Relaxed structures: amorphous SiO2/HfO2 with an oxide layer of 50% Rb and 50% Y

Each slab has the added oxide between SiO2 below and HfO2 above. Learned potentials melted, quenched and relaxed it. DFT then relaxed only its middle, for up to 12 steps.

A slab (Hf24O104Rb4Si24Y4), relaxed in r2SCAN:
160
Lattice="10.5 0 0 0 10.5 0 0 0 29" pbc="T T F"
O 4.816 9.271 5.013
O 5.303 1.534 5.139
O 2.946 6.941 5.236
O 7.318 10.379 5.224
O 1.127 8.597 5.327
O 5.71 4.229 5.44
Si 5.718 0.02 5.587
O 1.994 0.681 5.657
O 5.503 6.865 5.721
Si 4.252 7.87 5.729
O 0.053 6.23 5.803
O 7.854 5.862 5.939
Si 1.434 7.113 5.922
O 9.991 10.393 5.93
Si 5.011 2.874 6.021
O 3.381 3.003 5.987
O 0.699 2.908 6.097
Si 8.499 0.38 6.236
O 8.59 2.023 6.214
Si 6.28 5.552 6.228
Si 1.025 9.971 6.156
Si 2.096 2.129 6.413
Si 9.253 5.872 6.771
Si 9.8 2.844 6.944
O 5.594 0.103 7.21
O 3.852 8.416 7.196
O 9.397 4.352 7.31
O 1.685 7.072 7.542
O 5.571 2.79 7.566
O 1.512 9.627 7.686
O 8.112 10.235 7.679
O 6.005 5.307 7.829
O 2.183 1.842 8.017
O 9.069 6.907 8.035
Si 2.499 8.381 8.077
O 10.091 1.973 8.28
Si 6.66 10.375 8.392
Si 5.738 3.947 8.705
Si 0.958 1.719 9.071
O 6.804 9.136 9.434
O 6.378 1.05 9.5
O 6.99 3.566 9.645
Si 9.48 6.582 9.628
O 4.444 4.011 9.738
O 2.772 8.324 9.667
O 0.929 0.275 9.774
O 0.5 7.11 9.961
O 9.385 5.098 10.131
O 0.99 2.806 10.254
O 8.477 7.493 10.494
Si 6.822 2.203 10.558
Si 7.885 8.953 10.683
Si 1.711 7.723 10.793
O 9.208 9.933 10.922
Si 0.274 10.286 11.166
Si 4.29 3.575 11.336
O 8.142 1.989 11.376
Rb 4.296 10.197 11.417
O 5.532 2.518 11.548
O 1.127 8.983 11.661
Si 1.383 2.5 11.812
O 3.02 2.598 11.763
Y 9.078 3.86 11.827
O 2.499 6.752 11.79
O 6.935 9.088 11.97
O 0.776 0.983 12.186
O 4.245 4.883 12.276
O 4.944 7.477 12.454
O 0.586 3.521 12.703
Si 3.782 6.387 12.828
O 7.43 6.731 13.047
Si 6.401 7.977 13.077
O 8.187 4.345 13.664
Rb 0.656 5.777 14.009
Si 7.608 5.683 14.348
O 3.259 6.485 14.32
O 6.268 8.756 14.443
O 6.246 5.734 15.193
O 8.723 6.387 15.319
Rb 10.217 0.383 15.771
Rb 5.679 0.761 15.9
Y 6.642 7.63 16.334
Y 3.012 7.119 16.583
O 1.287 8.513 16.692
Y 10.086 7.112 16.835
O 4.726 8.608 16.81
O 8.448 8.829 16.817
O 1.299 5.524 16.905
O 10.037 3.094 18.346
O 3.579 5.688 18.341
O 6.553 2.917 18.413
O 3.066 3.122 18.381
O 6.528 0.125 18.466
O 3.068 0.175 18.497
O 10.098 0.205 18.483
Hf 1.286 4.21 18.512
O 6.592 5.43 18.517
O 9.656 5.645 18.48
O 6.587 8.116 18.573
O 3.009 8.155 18.635
O 10.09 8.215 18.725
Hf 4.791 9.27 18.8
Hf 8.296 9.33 18.817
Hf 4.865 4.118 18.876
Hf 8.256 4.097 18.903
Hf 1.339 9.328 18.852
Hf 6.54 1.442 20.009
Hf 3.029 1.535 19.987
Hf 10.093 1.531 19.995
O 1.302 2.62 20.108
Hf 3.099 6.725 20.079
Hf 6.574 6.731 20.096
Hf 10.041 6.77 20.149
O 4.794 2.605 20.238
O 8.317 2.607 20.246
O 1.341 5.321 20.233
O 4.825 7.842 20.311
O 8.292 7.854 20.345
O 1.335 7.853 20.373
O 1.314 0.101 20.492
O 4.832 0.086 20.481
O 8.292 0.11 20.475
O 4.827 5.281 20.545
O 8.278 5.284 20.564
O 3.064 1.203 22.169
O 6.56 1.199 22.171
O 10.064 1.198 22.175
O 6.562 6.449 22.18
O 10.061 6.449 22.18
O 3.066 6.453 22.177
O 3.059 3.926 22.372
O 6.56 3.925 22.371
O 10.065 3.922 22.37
O 3.06 9.177 22.375
O 6.563 9.172 22.37
O 10.061 9.173 22.366
Hf 1.311 5.037 22.664
Hf 4.81 5.039 22.665
Hf 8.313 5.039 22.662
Hf 1.31 10.289 22.656
Hf 4.813 10.287 22.657
Hf 8.311 10.288 22.656
Hf 3.061 2.45 23.756
Hf 6.56 2.451 23.755
Hf 10.062 2.452 23.757
Hf 3.061 7.703 23.761
Hf 6.562 7.701 23.761
Hf 10.062 7.705 23.759
O 1.319 1.157 24.129
O 4.813 1.157 24.129
O 8.305 1.16 24.127
O 1.318 6.409 24.133
O 4.812 6.406 24.139
O 8.313 6.409 24.135
O 1.31 3.597 24.189
O 4.807 3.597 24.185
O 8.313 3.599 24.182
O 1.307 8.85 24.183
O 4.813 8.846 24.183
O 8.312 8.85 24.183

A slab (Hf24O104Rb4Si24Y4), relaxed in r2SCAN:
160
Lattice="10.5 0 0 0 10.5 0 0 0 29" pbc="T T F"
O 3.696 0.195 5.123
O 1.957 2.213 5.16
O 0.95 10.071 5.21
O 6.264 9.827 5.323
O 7.103 7.134 5.496
O 8.821 9.131 5.506
Si 2.177 0.62 5.583
O 6.562 4.452 5.591
O 9.173 5.46 5.587
O 1.336 4.87 5.677
O 0.394 7.495 5.838
O 3.919 3.954 5.935
Si 5.102 0.3 5.979
Si 2.313 3.588 6.027
Si 7.601 5.665 6.033
Si 7.304 8.705 5.951
Si 10.387 9.056 5.994
O 5.554 1.892 6.099
Si 0.138 5.901 6.188
Si 5.445 3.518 6.393
O 2.238 0.575 7.191
O 10.259 9.547 7.536
O 4.855 10.169 7.463
O 2.057 3.175 7.574
O 6.982 8.707 7.564
O 7.612 5.646 7.656
O 0.058 5.784 7.802
O 5.776 3.847 7.983
Si 1.889 1.726 8.259
Si 5.565 8.991 8.329
O 4.657 7.613 8.369
O 0.335 1.472 8.655
O 2.101 7.034 8.741
Si 6.919 4.729 8.787
Si 10.296 10.442 8.865
Si 0.868 6.063 9.153
O 3.006 1.446 9.346
O 8.068 3.825 9.506
Si 3.508 7.269 9.524
O 8.872 0.146 9.618
O 1.472 4.647 9.721
O 5.907 9.522 9.83
O 6.29 5.683 9.936
O 0.843 9.794 9.957
O 10.45 6.743 10.315
O 3.611 5.864 10.477
O 3.504 8.416 10.613
Si 3.346 1.631 10.881
Si 2.633 4.612 10.85
O 3.485 3.24 11.074
Si 8.447 3.753 11.081
Si 8.742 0.633 11.16
O 4.791 1.013 11.236
Si 5.788 10.183 11.308
O 8.816 2.238 11.432
Si 6.676 5.856 11.519
Si 1.068 10.153 11.532
O 9.652 4.671 11.634
O 8.08 6.723 11.611
O 7.291 0.235 11.698
O 2.1 0.964 11.721
Si 9.684 6.331 11.703
O 7.138 4.29 11.919
O 10.041 0.115 12.014
O 1.809 4.715 12.237
O 5.576 6.414 12.5
O 1.627 9.031 12.519
Y 3.872 7.86 12.644
O 5.351 9.365 12.593
O 10.285 6.979 13.035
Rb 5.624 2.621 13.448
Si 2.187 4.883 13.796
O 2.527 6.468 13.954
Rb 9.648 2.428 14.155
O 3.485 4.049 14.252
Hf 1.118 8.044 14.325
Rb 7.52 7.353 14.469
O 1.013 4.433 14.847
Rb 2.333 1.171 14.881
O 2.973 8.808 14.91
O 0.04 9.637 15.047
O 7.881 9.877 15.505
O 7.353 2.428 15.676
O 8.714 5.051 15.699
O 0.577 7.041 15.945
Si 9.391 9.771 16.156
Y 3.62 4.737 16.337
Hf 0.07 5.298 16.485
O 5.157 0.293 16.593
O 5.821 5.211 16.583
Hf 7.1 0.746 16.731
Hf 7.491 4.058 16.823
O 9.408 0.725 16.93
O 3.437 2.726 16.927
Y 3.824 8.911 16.865
O 9.333 8.594 17.265
O 3.709 6.787 17.489
O 1.768 4.965 17.573
O 2.556 0.154 17.734
O 5.958 8.318 17.777
O 6.175 2.517 17.946
O 9.376 3.462 17.881
Hf 4.269 1.453 18.036
O 9.724 6.023 18.377
Hf 5.507 6.425 18.357
O 7.37 0.121 18.712
O 7.18 5.031 18.815
Hf 9.742 7.93 19.045
Y 9.513 1.127 19.063
O 4.393 4.845 19.219
O 0.242 9.694 19.334
Hf 2.301 5.574 19.388
O 4.319 10.108 19.368
Hf 6.024 3.553 19.65
Hf 9.45 4.449 19.612
Hf 6.117 9.226 19.584
Hf 2.058 10.421 19.645
O 1.138 7.228 19.848
O 1.067 1.608 19.859
O 4.487 2.245 19.937
O 7.913 7.892 19.909
O 8.025 2.745 20.019
O 0.87 4.385 19.993
O 4.807 7.489 19.963
O 2.692 0.678 21.545
O 6.197 0.678 21.545
O 9.696 0.677 21.546
O 2.7 5.928 21.545
O 6.202 5.928 21.542
O 9.697 5.927 21.544
O 2.701 3.205 21.745
O 6.203 3.206 21.742
O 9.7 3.206 21.743
O 2.7 8.457 21.739
O 6.199 8.456 21.737
O 9.7 8.455 21.739
Hf 0.949 2.094 22.031
Hf 4.452 2.095 22.029
Hf 7.95 2.093 22.031
Hf 0.95 7.344 22.026
Hf 4.449 7.344 22.025
Hf 7.949 7.344 22.024
Hf 2.701 4.679 23.131
Hf 6.203 4.683 23.129
Hf 9.7 4.679 23.131
Hf 2.699 9.931 23.13
Hf 6.198 9.928 23.128
Hf 9.698 9.93 23.13
O 0.947 0.725 23.503
O 4.447 0.726 23.501
O 7.948 0.726 23.506
O 0.951 5.975 23.5
O 4.452 5.976 23.499
O 7.95 5.979 23.502
O 7.947 8.785 23.549
O 0.949 3.533 23.559
O 4.453 3.536 23.556
O 7.951 3.537 23.556
O 0.949 8.784 23.552
O 4.45 8.784 23.552

A slab (Hf24O104Rb4Si24Y4), relaxed in r2SCAN:
160
Lattice="10.5 0 0 0 10.5 0 0 0 29" pbc="T T F"
O 6.327 1.685 5.145
O 8.274 3.358 5.064
O 5.627 4.313 5.379
O 10.084 5.055 5.473
O 4.597 10.316 5.505
O 1.891 0.118 5.604
Si 6.782 3.162 5.636
O 0.167 2.249 5.778
Si 9.652 3.538 5.92
O 1.067 7.062 5.926
O 9.02 7.674 5.945
O 9.786 10.264 5.905
O 7.184 9.766 6.007
Si 5.993 0.391 6.073
O 3.271 8.268 6.145
O 3.303 5.57 6.22
Si 3.222 9.884 6.225
Si 0.534 0.724 6.307
Si 10.114 6.482 6.283
Si 8.67 9.215 6.436
Si 4.653 4.762 6.645
Si 2.508 6.942 6.637
O 6.888 3.154 7.264
O 4.352 3.371 7.481
O 9.363 3.619 7.503
O 5.704 0.952 7.597
O 5.41 5.811 7.611
O 3.261 10.345 7.777
O 0.81 0.624 7.937
O 9.987 6.098 7.875
Si 5.638 2.513 8.07
O 8.748 9.251 8.057
O 2.224 7.022 8.23
Si 9.175 4.836 8.542
O 6.569 7.898 8.555
Si 2.168 0.381 8.827
O 7.698 5.417 8.806
Si 6.348 6.304 8.81
Si 7.648 8.899 9.238
O 5.807 2.814 9.619
Si 2.01 7.835 9.604
O 1.764 9.445 9.595
O 7.003 10.276 9.786
O 10.049 4.677 9.928
O 2.669 1.393 9.959
O 5.462 5.966 10.102
O 0.644 7.22 10.255
O 3.321 7.517 10.454
O 8.038 8.095 10.639
Si 0.161 5.837 10.946
O 4.724 0.101 11.125
Si 6.344 0.19 11.228
Si 4.543 6.744 11.162
Si 5.855 3.015 11.281
Si 3.543 1.196 11.428
Rb 0.622 2.623 11.57
O 6.777 1.666 11.662
O 4.291 2.614 11.687
O 1.446 5.231 11.741
O 5.499 7.889 11.748
O 6.496 4.211 12.022
O 9.508 6.093 11.999
Si 7.062 8.14 12.005
Rb 0.291 9.505 12.105
O 3.926 5.789 12.307
O 7.036 9.732 12.363
O 2.487 0.845 12.554
Si 2.399 6.004 12.871
O 7.481 7.094 13.139
O 2.091 7.545 13.079
Si 9.006 6.583 13.461
Rb 8.496 2.785 13.653
O 9.774 7.883 13.956
O 1.069 2.887 14.27
O 2.263 5.276 14.308
O 9.153 5.351 14.485
Rb 5.599 5.194 14.813
Y 2.289 1.118 14.902
O 3.911 10.249 15.027
Y 2.472 8.428 15.066
O 0.737 10.043 15.07
Si 1.926 3.924 15.159
O 7.92 9.773 15.219
O 3.297 3.188 15.625
Y 6.007 0.088 15.704
O 7.14 2.016 15.691
Hf 9.586 8.993 15.671
O 4.053 7.449 15.987
O 0.663 7.382 16.226
Hf 9.877 5.708 16.368
O 1.016 4.285 16.488
O 8.381 7.096 16.456
O 9.058 4.073 17.438
O 2.095 1.617 17.482
Hf 7.442 2.46 17.539
O 5.628 1.289 17.571
O 9.368 1.439 17.561
O 6.016 3.963 17.563
O 5.952 9.215 17.612
O 2.383 9.264 17.606
O 9.383 9.089 17.769
Y 4.042 2.786 17.852
Hf 4.111 7.899 17.881
Hf 0.408 2.598 17.973
Hf 7.478 7.826 18.137
O 5.66 6.709 18.25
Hf 1.043 7.761 18.261
O 10.215 6.28 18.36
O 2.65 6.759 18.552
Hf 9.276 0.027 19.231
Hf 2.316 0.092 19.238
O 7.526 1.087 19.204
Hf 5.727 0.048 19.265
Hf 5.947 5.01 19.29
O 0.539 1.097 19.442
O 3.976 1.16 19.439
Hf 9.211 4.921 19.395
O 7.75 6.321 19.404
O 0.367 3.733 19.605
O 7.567 3.738 19.718
O 4.286 3.972 19.655
O 0.668 9.063 19.747
O 4.141 9.119 19.669
O 7.6 9.113 19.727
O 2.349 5.031 21.396
O 5.85 5.035 21.397
O 9.341 5.036 21.398
O 2.349 10.28 21.391
O 5.85 10.284 21.392
O 9.34 10.284 21.392
O 2.352 2.505 21.586
O 5.854 2.507 21.592
O 9.351 2.508 21.59
O 2.351 7.754 21.588
O 5.851 7.756 21.593
O 9.35 7.757 21.59
Hf 0.602 3.62 21.878
Hf 4.102 3.62 21.878
Hf 7.601 3.625 21.881
Hf 0.602 8.868 21.874
Hf 4.103 8.869 21.875
Hf 7.601 8.874 21.878
Hf 2.352 1.033 22.974
Hf 5.852 1.034 22.978
Hf 9.351 1.035 22.976
Hf 2.352 6.283 22.978
Hf 5.852 6.284 22.982
Hf 9.35 6.285 22.981
O 0.6 4.989 23.349
O 0.599 10.239 23.344
O 4.101 10.238 23.346
O 0.603 2.18 23.403
O 4.101 2.179 23.404
O 7.603 2.182 23.404
O 4.101 4.989 23.351
O 7.599 4.991 23.359
O 0.602 7.431 23.404
O 4.101 7.431 23.405
O 7.603 7.433 23.406
O 7.6 10.24 23.354

A slab (Hf24O104Rb4Si24Y4), relaxed in r2SCAN:
160
Lattice="10.5 0 0 0 10.5 0 0 0 30" pbc="T T F"
O 10.432 10.447 5.423
O 2.629 0.649 5.524
O 0.204 5.222 5.521
O 7.85 9.579 5.546
O 2.8 4.302 5.641
O 0.784 2.546 5.701
O 8.093 5.905 5.712
O 5.471 4.987 5.753
O 6.049 7.687 5.905
O 9.876 7.841 5.875
O 5.212 10.276 5.92
Si 1.084 0.961 6.005
Si 1.238 4.073 6.102
Si 9.383 9.387 6.116
O 4.524 2.376 6.236
Si 6.55 6.152 6.219
Si 9.622 6.257 6.221
Si 4.257 4.004 6.336
Si 6.425 9.243 6.304
Si 4.026 0.804 6.392
O 1.032 0.646 7.592
O 1.184 4.244 7.714
O 9.28 9.691 7.721
O 6.723 6.075 7.814
O 9.85 6.064 7.84
O 3.598 0.367 7.926
O 4.113 4.438 7.893
O 6.734 9.429 7.906
Si 2.177 0.593 8.714
Si 0.467 5.274 8.734
Si 8.024 10.09 8.67
O 7.815 1.216 8.76
O 5.628 2.714 9.04
Si 4.69 3.986 9.31
O 2.156 2.028 9.448
O 1.511 6.305 9.408
Si 6.381 6.36 9.352
O 5.213 7.482 9.549
Si 6.768 1.876 9.841
O 10.22 4.475 9.912
O 5.681 5.041 9.925
O 1.938 10.019 9.869
O 8.26 9.469 10.162
O 3.521 3.917 10.434
O 7.533 6.56 10.492
O 5.806 0.822 10.6
Si 2.519 2.719 10.837
Si 1.593 6.875 10.925
O 7.693 2.563 10.976
Si 4.661 7.629 11.073
O 0.758 8.213 11.143
O 10.227 0.134 11.33
O 3.131 7.165 11.265
Si 1.121 9.781 11.261
Si 0.138 4.387 11.47
O 4.949 9.131 11.507
O 1.237 3.231 11.647
Si 8.82 9.745 11.712
O 3.291 1.803 11.885
O 0.862 5.789 11.913
Si 5.801 10.424 11.927
Si 7.024 6.185 12.049
O 5.47 6.726 12.139
O 6.803 4.585 12.256
Si 7.88 3.396 12.368
O 9.367 4.092 12.364
O 7.359 10.289 12.384
O 2.206 9.999 12.484
O 9.398 8.874 12.894
Si 3.215 0.702 13.067
O 4.855 0.402 13.188
O 7.875 6.775 13.202
Rb 4.107 4.536 13.453
O 7.737 2.666 13.771
Y 9.818 7.084 14.205
O 2.605 1.06 14.47
O 1.489 7.054 14.82
Rb 5.95 8.268 14.833
Rb 8.251 0.191 15.079
O 1.967 4.015 15.323
Y 2.027 9.21 15.338
O 9.068 5.355 15.401
O 6.039 4.359 15.498
Hf 7.978 3.801 15.57
O 4.094 6.457 15.797
O 0.29 10.457 15.904
Y 1.163 2.061 16.055
O 9.571 8.046 16.069
O 9.416 2.515 16.203
Hf 2.223 5.711 16.183
O 3.923 9.474 16.169
Rb 4.77 1.817 16.319
Hf 5.463 5.619 16.927
O 6.941 6.955 17.208
O 2.373 0.865 17.531
Y 9.065 6.25 17.541
O 1.645 8.591 17.461
Hf 10.291 9.273 17.546
O 7.639 4.139 17.605
O 3.656 4.618 17.599
O 7.471 1.228 17.731
O 0.816 5.705 17.654
Hf 3.593 9.428 18.144
O 0.72 2.818 18.188
Hf 9.123 2.309 18.259
O 4.97 8.141 18.63
O 8.915 8.218 18.58
O 4.755 0.442 18.682
O 10.205 0.549 18.708
O 5.701 5.612 19.046
O 9.494 4.367 19.201
Hf 1.598 1.152 19.285
Hf 0.967 4.527 19.299
Hf 6.831 7.848 19.254
Hf 6.393 1.12 19.447
O 5.552 3.042 19.485
Hf 4.126 4.511 19.518
Hf 7.324 4.291 19.708
O 2.539 5.821 19.85
O 2.566 2.969 19.867
O 7.231 9.793 19.933
O 2.377 9.9 19.89
O 8.051 2.395 20.009
O 7.956 6.239 20.038
O 6.318 7.898 21.364
O 1.074 1.114 21.53
O 1.021 4.515 21.47
O 6.294 4.671 21.515
O 3.565 8.042 21.64
O 6.377 1.076 21.697
O 3.643 4.58 21.699
O 1.107 7.941 21.662
O 3.583 0.924 21.785
Hf 2.743 2.788 21.927
Hf 2.536 6.242 21.945
Hf 7.569 9.737 21.932
O 8.838 4.281 21.989
Hf 2.454 9.738 22.009
Hf 7.779 6.107 22.116
O 8.813 8.133 22.16
O 8.888 0.648 22.585
Hf 7.69 2.586 23.075
Hf 5.053 8.015 23.054
Hf 10.416 4.466 23.173
Hf 5.172 4.716 23.208
Hf 10.475 7.808 23.21
Hf 5.104 0.829 23.306
Hf 0.149 1.129 23.306
O 4.329 2.793 23.377
O 1.413 2.792 23.452
O 1.222 6.218 23.515
O 3.909 6.333 23.543
O 6.401 6.545 23.49
O 6.348 9.552 23.502
O 9.282 6.158 23.633
O 3.798 9.675 23.616
O 0.821 9.703 23.659
O 9.5 2.738 24.014
O 6.861 4.071 23.994
O 6.63 1.519 24.314

A slab (Hf24O104Rb4Si24Y4), relaxed in r2SCAN:
160
Lattice="10.5 0 0 0 10.5 0 0 0 30" pbc="T T F"
O 8.019 7.15 5.485
O 6.321 9.27 5.59
O 5.318 6.712 5.737
O 8.17 0.663 5.94
O 4.869 4.063 5.878
O 5.598 1.404 6.112
O 0.346 6.641 6.132
Si 6.573 7.713 6.063
O 3.066 2.214 6.29
Si 6.651 0.181 6.377
O 2.818 5.676 6.383
O 0.367 1.914 6.528
Si 4.449 5.534 6.477
Si 9.285 6.987 6.523
Si 4.62 2.615 6.61
O 8.524 3.012 6.709
Si 9.27 1.555 6.805
O 1.88 10.378 6.855
Si 1.857 1.486 7.087
Si 1.638 6.504 7.134
O 9.398 8.479 7.176
O 8.886 5.684 7.406
O 2.342 7.92 7.454
O 6.735 7.722 7.683
Si 8.494 4.187 7.822
O 6.513 10.289 7.975
O 9.37 0.597 8.129
O 4.791 5.529 8.073
Si 1.972 9.331 8.089
O 4.869 2.918 8.211
Si 9.541 9.507 8.432
O 7.057 4.287 8.522
O 1.124 5.967 8.6
O 2.27 1.735 8.675
O 9.59 3.572 8.85
Si 6.81 8.898 8.793
Si 5.484 4.293 8.867
O 0.569 9.319 8.925
O 3.149 9.835 9.081
O 8.337 9.013 9.419
Si 3.075 0.817 9.804
O 5.722 8.432 9.887
Si 1.34 5.529 10.139
O 2.009 4.038 10.287
O 4.556 0.911 10.392
Si 9.496 4.008 10.44
O 5.432 4.589 10.453
O 10.322 5.391 10.696
O 7.247 0.999 10.839
O 2.046 1.292 11.018
O 8.058 4.464 11.033
O 2.05 6.601 11.107
Si 1.534 2.813 11.285
O 10.372 2.879 11.267
Si 5.847 0.682 11.426
Si 6.606 5.1 11.478
Si 5.566 8.118 11.476
O 6.533 6.741 11.68
O 4.135 7.654 12.099
O 5.828 9.601 12.11
Rb 9.314 0.223 12.367
Si 2.746 6.956 12.546
O 5.39 1.718 12.631
O 2.135 3.18 12.733
O 6.343 4.372 12.883
O 3.007 5.579 13.386
Si 5.789 2.969 13.54
O 1.75 7.864 13.468
Rb 10.204 4.943 13.609
Si 2.904 4.024 13.899
O 4.404 3.509 14.227
O 10.119 2.043 14.405
O 6.839 2.55 14.659
Si 1.405 8.156 15.1
O 2.041 3.785 15.211
O 0.772 9.653 15.426
Y 1.479 1.663 15.623
O 0.325 7.031 15.62
Hf 8.682 2.265 15.71
O 7.965 0.287 15.828
O 3.622 0.728 15.857
O 2.778 8.06 15.922
O 9.105 4.384 16.012
Rb 6.444 5.104 16.116
Y 5.742 0.797 16.443
Rb 3.255 5.679 16.88
Y 9.441 9.638 16.912
O 10.181 1.639 17.015
Hf 9.853 5.851 17.064
O 7.101 2.479 17.232
O 8.457 7.609 17.151
Y 2.947 9.707 17.312
O 5.114 9.672 17.822
O 2.131 1.434 17.936
O 0.86 5.152 18.093
O 0.746 9.868 18.457
O 8.536 5.518 18.611
O 5.686 6.339 18.568
O 8.577 0.418 18.689
O 5.17 1.463 18.75
Hf 7.458 7.268 18.931
Hf 0.181 1.544 18.989
Hf 7.197 2.07 19.137
O 3.889 4.128 19.075
Hf 3.253 2.292 19.318
O 9.115 2.828 19.593
O 1.418 7.241 19.64
O 3.202 9.28 19.634
O 9.206 8.207 19.761
O 1.405 3.017 19.858
Hf 5.037 10.132 19.862
Hf 1.585 5.258 20.015
O 6.653 8.846 19.954
O 6.638 3.709 20.096
Hf 5.185 5.241 20.155
Hf 1.318 9.041 20.203
Hf 8.58 4.602 20.378
Hf 8.451 9.854 20.394
O 10.384 0.359 20.711
O 6.836 0.755 20.737
O 3.575 1.022 20.784
O 10.305 5.544 20.832
O 3.407 5.946 20.818
O 7.083 6.113 20.771
O 1.631 4.7 22.433
O 5.126 4.701 22.436
O 8.636 4.704 22.436
O 1.626 9.951 22.428
O 5.136 9.952 22.429
O 8.63 9.953 22.428
O 1.635 1.979 22.616
O 5.129 1.98 22.622
O 8.632 1.979 22.622
O 1.632 7.225 22.626
O 5.131 7.227 22.624
O 8.629 7.228 22.624
Hf 3.381 0.862 22.907
Hf 6.88 0.862 22.91
Hf 10.383 0.86 22.909
Hf 3.381 6.108 22.919
Hf 6.88 6.112 22.916
Hf 10.38 6.109 22.918
Hf 1.633 3.444 24.014
Hf 5.13 3.444 24.017
Hf 8.634 3.444 24.015
Hf 1.631 8.695 24.013
Hf 5.132 8.696 24.012
Hf 8.631 8.699 24.013
O 3.381 2.292 24.442
O 6.88 2.298 24.438
O 10.384 2.295 24.435
O 3.377 4.735 24.392
O 6.881 4.738 24.387
O 10.385 4.737 24.393
O 3.383 7.545 24.444
O 6.879 7.548 24.442
O 10.379 7.547 24.441
O 3.378 9.986 24.375
O 6.883 9.991 24.384
O 10.38 9.989 24.384

A slab (Hf24O104Rb4Si24Y4), relaxed in r2SCAN:
160
Lattice="10.5 0 0 0 10.5 0 0 0 30" pbc="T T F"
O 5.676 0.878 5.448
O 5.989 3.707 5.58
O 4.788 8.552 5.664
O 7.83 5.786 5.856
O 5.156 6.067 6.211
Si 5.959 2.256 6.33
O -0.001 6.681 6.303
O 2.629 6.923 6.343
Si 5.198 10.013 6.267
Si 6.423 5.077 6.356
Si 4.192 7.309 6.57
O 2.158 2.069 6.725
O 1.403 4.589 6.72
Si 8.938 6.659 6.711
O 8.448 8.192 6.704
O 8.978 0.225 6.939
O 3.774 10.405 6.936
O 7.445 2.252 6.954
Si 1.363 6.176 7.043
O 10.113 2.678 7.246
O 6.44 9.789 7.288
O 4.737 2.256 7.43
Si 1.163 3.161 7.406
Si 3.377 1.341 7.52
Si 8.029 9.513 7.496
Si 8.837 1.728 7.551
O 6.666 4.734 7.95
O 8.926 6.031 8.221
O 4.245 7.67 8.168
O 1.363 6.406 8.671
O 6.693 7.176 8.791
Si 7.486 5.762 8.905
O 2.813 1.052 9.018
O 1.645 3.34 8.962
O 8.263 9.516 9.107
O 8.643 1.626 9.158
Si 5.213 7.354 9.408
Rb 1.255 9.359 9.546
Si 2.186 2.209 10.045
Si 8.247 0.336 10.061
O 7.648 5.096 10.329
Si 1.125 5.992 10.268
O 4.904 6.024 10.271
O 4.939 8.646 10.366
O 0.218 4.68 10.515
O 0.652 1.963 10.707
O 6.822 0.577 10.754
O 0.258 7.226 10.94
O 9.384 0 11.146
O 2.504 5.807 11.077
O 3.107 2.335 11.294
Si 0.116 3.339 11.451
Si 4.032 5.902 11.67
O 9.023 3.35 11.815
Si 8.128 4.737 11.821
Si 4.27 8.914 11.864
O 2.883 9.706 11.951
Si 6.364 0.627 12.318
O 8.867 6.05 12.398
Si 10.057 7.157 12.449
O 4.191 7.35 12.438
O 4.48 4.598 12.501
O 5.715 2.061 12.629
O 5.404 9.852 12.644
Si 9.263 10.225 12.748
O 0.945 3.437 12.806
O 6.961 4.391 12.819
O 9.408 8.6 12.875
Y 2.09 1.149 13.039
O 7.777 0.36 13.171
Si 5.592 3.616 13.264
O 0.626 6.649 13.503
O 10.357 0.55 13.56
Hf 1.06 4.838 14.4
O 5.623 3.429 14.816
O 2.842 4.854 14.848
Y 8.943 2.179 14.947
O 2.655 0.925 14.973
O 0.398 3.14 15.401
Rb 1.215 8.663 15.643
Rb 5.284 10.152 15.82
O 8.047 0.795 16.143
O 8.316 3.814 16.201
O 0.698 5.62 16.231
O 3.478 7.128 16.677
Y 2.106 2.06 16.798
Hf 2.767 5.24 16.931
Rb 7.576 6.937 16.901
O 3.81 3.51 17.032
Y 6.02 3.482 17.036
Hf 10.056 4.162 17.273
O 10.155 2.137 17.761
O 7.188 9.358 18.039
Hf 8.076 0.565 18.103
O 1.494 3.947 18.095
O 4.623 9.375 18.247
O 5.943 5.167 18.281
O 6.507 1.833 18.436
O 2.162 0.89 18.536
O 9.267 5.431 18.491
Hf 3.357 7.894 18.497
O 1.539 8.681 18.502
O 9.889 10.2 18.686
O 2.699 5.971 18.856
Si 0.361 9.145 19.489
Hf 0.011 1.522 19.67
Hf 6.005 8.988 19.689
O 8.611 1.973 19.901
O 4.729 7.392 19.916
O 7.326 7.282 20.006
Hf 2.238 4.465 20.107
O 10.109 7.883 20.059
O 4.603 2.141 20.235
Hf 5.871 5.742 20.168
Hf 3.055 0.964 20.307
Hf 9.152 6.18 20.316
O 1.552 2.533 20.429
Hf 6.562 1.895 20.542
O 7.14 10.476 20.5
O 0.877 10.224 20.651
O 7.601 4.735 20.802
O 4.171 4.751 20.802
O 0.508 5.075 20.764
O 4.256 9.946 20.802
O 2.449 0.903 22.431
O 5.949 0.906 22.432
O 9.442 0.908 22.433
O 2.45 6.153 22.431
O 5.948 6.156 22.43
O 9.441 6.157 22.431
O 2.454 3.627 22.623
O 5.954 3.629 22.628
O 9.453 3.631 22.628
O 2.455 8.877 22.624
O 5.955 8.88 22.629
O 9.453 8.882 22.628
Hf 0.704 4.743 22.915
Hf 4.204 4.744 22.915
Hf 7.702 4.747 22.918
Hf 0.704 9.993 22.916
Hf 4.205 9.994 22.916
Hf 7.703 9.997 22.92
Hf 2.454 2.158 24.015
Hf 5.954 2.159 24.018
Hf 9.453 2.161 24.017
Hf 2.454 7.407 24.013
Hf 5.954 7.407 24.017
Hf 9.453 7.41 24.016
O 0.701 0.864 24.385
O 4.204 0.864 24.388
O 7.699 0.868 24.392
O 0.706 3.305 24.441
O 4.202 3.306 24.442
O 7.705 3.309 24.444
O 0.701 6.114 24.383
O 4.203 6.113 24.387
O 7.699 6.117 24.39
O 0.706 8.555 24.441
O 4.203 8.555 24.442
O 7.705 8.558 24.444
